Relaxed point defects in Sr2Fe2Ge2N (C2/m)

Each is one defect in a periodic cell, named by the atoms that it adds and removes. Nearby atoms may have rearranged, and its site needn't be the most stable one. Unless it was free, the lattice is the bulk crystal's, which may come from another functional.

One N vacancy (Fe20Ge20N9Sr20), relaxed in r2SCAN:
69
Lattice="-11.3865 0 0.0142 5.6933 10.3504 -0.0071 8.8003 0 -11.6337" pbc="T T T"
Fe 4.865 2.067 -11.155
Fe 10.556 4.158 -11.195
Fe 4.863 6.192 -11.188
Fe 10.558 8.283 -11.162
Fe -0.423 0 -11.108
Ge -0.092 2.113 -10.093
Ge 5.615 4.147 -10.093
Ge -0.078 6.203 -10.086
Ge 5.601 8.237 -10.1
Ge 5.62 0 -10.006
Sr 2.498 0 -9.906
Sr 8.119 2.124 -9.903
Sr 2.455 4.122 -9.917
Sr 8.149 6.228 -9.924
Sr 2.426 8.226 -9.896
Sr -0.632 0 -7.52
Sr 5.048 2.083 -7.504
Sr -0.639 4.139 -7.506
Sr 5.055 6.211 -7.513
Sr -0.646 8.267 -7.497
Ge -3.798 0 -7.336
Ge 1.897 2.069 -7.301
Ge 7.585 4.138 -7.341
Ge 1.892 6.212 -7.334
Ge 7.59 8.281 -7.308
Fe 2.651 0 -6.263
Fe -3.04 2.068 -6.283
Fe 2.647 4.146 -6.273
Fe -3.046 6.204 -6.266
Fe 2.653 8.282 -6.29
N 4.4 0 -5.817
N -1.293 2.06 -5.81
N 4.4 4.147 -5.817
N -1.293 6.203 -5.81
N 4.4 8.29 -5.817
Fe -5.237 0 -5.357
Fe 6.153 4.146 -5.361
Fe 0.46 6.204 -5.354
Fe 0.454 2.068 -5.336
Fe 6.147 8.282 -5.344
Ge 1.212 0 -4.284
Ge -4.483 2.069 -4.318
Ge 1.215 4.138 -4.293
Ge -4.478 6.212 -4.286
Ge 1.21 8.281 -4.325
Sr -1.954 0 -4.1
Sr 3.752 2.083 -4.13
Sr -1.948 4.139 -4.114
Sr 3.745 6.212 -4.121
Sr -1.941 8.267 -4.123
Sr -5.084 0 -1.713
Sr 0.681 2.124 -1.731
Sr -5.042 4.122 -1.703
Sr 0.651 6.228 -1.71
Sr -5.012 8.227 -1.724
Ge -8.206 0 -1.614
Ge -2.495 2.113 -1.527
Ge 3.185 4.148 -1.541
Ge -2.508 6.203 -1.533
Ge 3.198 8.237 -1.535
Fe -2.162 0 -0.512
Fe -7.451 2.068 -0.465
Fe -1.758 8.283 -0.472
Fe -1.756 4.158 -0.438
Fe -7.449 6.192 -0.431
N -5.693 2.08 0.007
N 0 4.15 0
N -5.693 6.201 0.007
N 0 8.27 0
